Relaxed structures: P6/mmm LaCu2(10-11) on I4/mmm MoSi2(101)

4 cells of LaCu2(10-11) on 7 of MoSi2(101), with [01-1-1] along [10-1]; the film is strained by +4.6% and −1.3% in the plane and −1.8% along its normal. The learned potential PET-MAD placed the film on the substrate, for up to three pairs of terminations. DFT then relaxed up to 6 Å on each side of the interface, with the rest of the substrate held and the rest of the film rigid, and the same atoms of each slab alone.

The interface (40 Cu, 20 La, 28 Mo and 56 Si atoms), relaxed in r2SCAN+rVV10:
144
Lattice="0 8.4462 0 -11.1927 4.2231 0 0 0 38.4" pbc="T T F"
Si -7.994 3.076 7.621
Si -4.796 3.076 7.621
Si -1.598 3.076 7.621
Si -9.593 7.3 7.621
Si -6.395 7.3 7.621
Si -3.197 7.299 7.621
Si 0 7.3 7.621
Mo -1.597 0.642 8.517
Mo -9.592 4.865 8.517
Mo -6.394 4.865 8.517
Mo -3.196 4.865 8.517
Mo -11.191 9.088 8.517
Mo -7.993 9.088 8.517
Mo -4.795 9.088 8.517
Si -3.196 2.41 9.423
Si -11.191 6.633 9.423
Si -7.993 6.633 9.423
Si -4.795 6.633 9.423
Si -1.597 6.633 9.423
Si -9.592 10.857 9.423
Si -6.394 10.857 9.423
Si 0 0.005 10.396
Si -7.994 4.228 10.396
Si -4.796 4.228 10.396
Si -1.599 4.228 10.396
Si -9.593 8.451 10.396
Si -6.396 8.451 10.396
Si -3.198 8.451 10.396
Mo -1.599 1.795 11.418
Mo -9.594 6.018 11.418
Mo -6.396 6.018 11.418
Mo -3.198 6.018 11.418
Mo 0 6.018 11.418
Mo -7.995 10.241 11.418
Mo -4.797 10.241 11.418
Si -6.396 3.598 12.388
Si -3.198 3.598 12.388
Si 0 3.598 12.388
Si -7.995 7.821 12.388
Si -4.797 7.821 12.388
Si -1.599 7.821 12.388
Si -9.594 12.044 12.388
Si -11.181 5.418 13.37
Si -7.993 5.417 13.387
Si -4.806 5.418 13.368
Si -1.592 5.418 13.366
Si -9.584 9.641 13.381
Si -6.404 9.637 13.379
Si -3.201 9.641 13.366
Mo -4.807 2.994 14.338
Mo -1.597 2.99 14.315
Mo -3.203 7.222 14.326
Mo -11.183 11.439 14.34
Mo -9.589 7.218 14.356
Mo -6.398 7.215 14.357
Mo -7.996 11.441 14.36
Si -3.204 4.796 15.322
Si -1.585 9.016 15.331
Si -9.591 4.792 15.381
Si -6.403 4.797 15.388
Si -11.171 9.018 15.352
Si -7.995 9.011 15.396
Si -4.817 9.017 15.361
Si -3.224 2.384 16.268
Si -11.174 6.608 16.335
Si -4.746 6.617 16.312
Si -1.619 6.599 16.295
Si -8.007 6.609 16.414
Si -9.593 10.84 16.39
Si -6.407 10.842 16.36
Mo -1.612 4.17 17.17
Mo -3.169 8.402 17.242
Mo -7.997 4.196 17.306
Mo -4.748 4.162 17.25
Mo -9.608 8.397 17.312
Mo -6.367 8.401 17.291
Mo -0.044 8.381 17.254
Si -1.692 1.798 18.053
Si -6.177 5.942 18.166
Si -0.111 5.922 18.172
Si -4.806 10.222 18.193
Si -9.73 5.896 18.286
Si -3.163 5.971 18.289
Si -7.955 10.102 18.277
Cu -6.674 3.971 19.523
Cu -0.937 0.775 19.867
Cu -1.337 6.911 19.927
Cu -10.137 9.008 19.917
Cu -4.743 5.38 20.038
La -7.689 7.196 20.249
Cu -6.576 9.985 20.155
Cu -4.589 2.987 20.259
La -1.782 3.986 20.311
La -3.905 8.4 20.329
La -9.573 11.867 20.265
Cu -10.406 6.552 20.554
Cu -0.523 6.275 22.163
Cu -3.483 3.042 22.434
Cu -6.271 8.683 22.369
Cu -9.04 5.455 22.467
La -6.501 3.288 22.723
La -0.939 0.964 22.864
La -3.72 6.122 22.855
La -9.432 8.548 22.922
Cu -6.899 6.436 23.232
Cu -1.355 4.155 23.289
Cu -4.122 9.346 23.267
Cu -9.729 11.646 23.306
Cu -5.579 5.117 24.994
Cu -11.175 7.228 24.994
Cu -2.781 8.284 24.994
Cu -8.377 10.395 24.994
La -3.135 2.962 25.436
La -8.731 5.073 25.436
La -0.337 6.129 25.436
La -5.933 8.24 25.436
Cu -0.691 0.813 25.876
Cu -6.287 2.924 25.876
Cu -3.489 6.092 25.876
Cu -9.085 8.203 25.876
Cu -2.154 4.914 27.62
Cu -7.751 7.025 27.62
Cu -4.952 10.193 27.62
Cu -10.549 12.304 27.62
La -5.289 4.865 27.994
La -10.885 6.976 27.994
La -2.49 8.032 27.994
La -8.087 10.144 27.994
Cu -2.858 2.716 28.523
Cu -8.454 4.828 28.523
Cu -0.06 5.884 28.523
Cu -5.656 7.995 28.523
Cu -1.455 1.491 30.207
Cu -7.051 3.603 30.207
Cu -4.253 6.77 30.207
Cu -9.849 8.882 30.207
La -1.812 4.617 30.579
La -7.408 6.728 30.579
La -4.61 9.896 30.579
La -10.206 12.007 30.579
Cu -4.925 4.547 30.87
Cu -10.521 6.659 30.87
Cu -2.127 7.714 30.87
Cu -7.723 9.826 30.87

The strained slab of P6/mmm LaCu2(10-11) alone (40 Cu and 20 La atoms), relaxed in r2SCAN+rVV10:
60
Lattice="0 8.4462 0 -11.1927 4.2231 0 0 0 24" pbc="T T F"
Cu -1.127 1.381 6.536
Cu -6.723 3.491 6.536
Cu -3.925 6.66 6.537
Cu -9.521 8.77 6.535
La -1.429 4.481 6.857
La -7.026 6.591 6.856
La -4.227 9.759 6.856
La -9.823 11.869 6.857
Cu -4.609 4.445 7.187
Cu -10.205 6.556 7.187
Cu -1.811 7.612 7.187
Cu -7.407 9.722 7.187
Cu -3.251 3.236 8.879
Cu -8.848 5.347 8.879
Cu -0.453 6.403 8.879
Cu -6.049 8.514 8.879
La -0.848 1.086 9.395
La -6.445 3.197 9.395
La -3.647 6.365 9.396
La -9.243 8.476 9.395
Cu -1.2 4.225 9.809
Cu -6.797 6.336 9.809
Cu -3.999 9.504 9.809
Cu -9.595 11.616 9.81
Cu -5.492 5.132 11.549
Cu -11.088 7.244 11.549
Cu -2.694 8.3 11.549
Cu -8.29 10.411 11.549
La -3.048 2.977 11.991
La -8.644 5.089 11.991
La -0.25 6.144 11.991
La -5.846 8.256 11.991
Cu -0.604 0.828 12.432
Cu -6.2 2.94 12.432
Cu -3.402 6.107 12.432
Cu -8.998 8.219 12.432
Cu -2.067 4.929 14.176
Cu -7.663 7.041 14.176
Cu -4.865 10.208 14.176
Cu -10.462 12.32 14.176
La -5.202 4.88 14.55
La -10.798 6.992 14.55
La -2.404 8.048 14.55
La -8 10.159 14.55
Cu -2.771 2.732 15.079
Cu -8.367 4.844 15.079
Cu -5.569 8.011 15.079
Cu -11.165 10.123 15.079
Cu -1.368 1.507 16.762
Cu -6.964 3.619 16.762
Cu -4.166 6.786 16.762
Cu -9.762 8.897 16.762
La -1.725 4.632 17.134
La -7.321 6.744 17.134
La -4.523 9.911 17.134
La -10.119 12.023 17.134
Cu -4.838 4.563 17.425
Cu -10.434 6.674 17.425
Cu -2.04 7.73 17.425
Cu -7.636 9.842 17.425
